Relaxed point defects in MgCd3Te4 (P-43m)

Each is one defect in a periodic cell, named by the atoms that it adds and removes. Nearby atoms may have rearranged, and its site needn't be the most stable one. Unless it was free, the lattice is the bulk crystal's, which may come from another functional.

One interstitial Ni atom (Cd24Mg8NiTe32), relaxed in r2SCAN with the lattice free:
65
Lattice="-13.0707 -0.0249 -0.0509 0.0509 0.025 13.0707 13.1466 13.1271 13.1466" pbc="T T T"
Te -11.48 1.472 1.535
Cd -9.725 0.004 3.29
Cd -3.225 0.028 3.257
Te -8.103 1.648 4.911
Te -1.562 1.663 4.884
Te 1.681 4.958 4.981
Mg 0.032 0.042 6.521
Cd -3.221 3.272 6.529
Cd 3.317 3.31 6.599
Mg 0.061 6.564 6.583
Te -4.894 1.619 8.121
Te -1.587 4.937 8.148
Te 1.652 1.636 8.166
Te 4.962 4.96 8.216
Te 1.691 8.14 8.221
Cd -9.758 0.028 9.789
Cd -6.486 3.272 9.793
Cd -0.003 3.264 9.795
Cd -3.209 6.57 9.805
Cd 6.575 9.83 9.846
Cd 3.319 6.529 9.93
Te -1.614 1.582 11.401
Te -4.866 4.937 11.428
Te -1.573 8.215 11.441
Te -8.13 1.663 11.453
Te 1.537 4.899 11.541
Te 4.981 8.18 11.527
Te 8.18 11.49 11.505
Mg -6.493 0.042 13.047
Cd -3.22 3.264 13.012
Mg -6.431 6.564 13.076
Mg 0.071 6.664 13.085
Cd 3.348 9.876 13.12
Cd 9.852 9.867 13.126
Cd 3.35 3.33 13.188
Ni 0.825 3.762 13.839
Te -1.473 4.899 14.552
Te -4.849 1.636 14.666
Te -8.034 4.958 14.696
Te -4.793 8.14 14.706
Te 1.711 8.214 14.726
Te 5.019 11.502 14.743
Te 11.518 11.494 14.751
Cd -6.415 3.31 16.332
Cd -3.084 6.529 16.334
Cd 0.174 3.33 16.365
Cd 3.356 6.584 16.37
Cd 6.652 9.84 16.383
Cd 0.105 9.876 16.363
Te -4.799 4.96 17.977
Te -1.488 8.18 17.996
Te 5.015 8.205 18.029
Te 1.728 11.502 18.033
Te 8.258 11.517 18.03
Mg -6.438 6.569 19.597
Cd -3.169 9.83 19.589
Cd 3.369 9.84 19.667
Mg 6.642 13.121 19.657
Te -1.51 11.49 21.194
Te 8.249 8.215 21.264
Te 5.015 11.517 21.273
Cd 0.112 9.867 22.866
Cd 9.884 13.096 22.899
Te 1.736 11.494 24.533
Mg 13.147 13.113 26.161
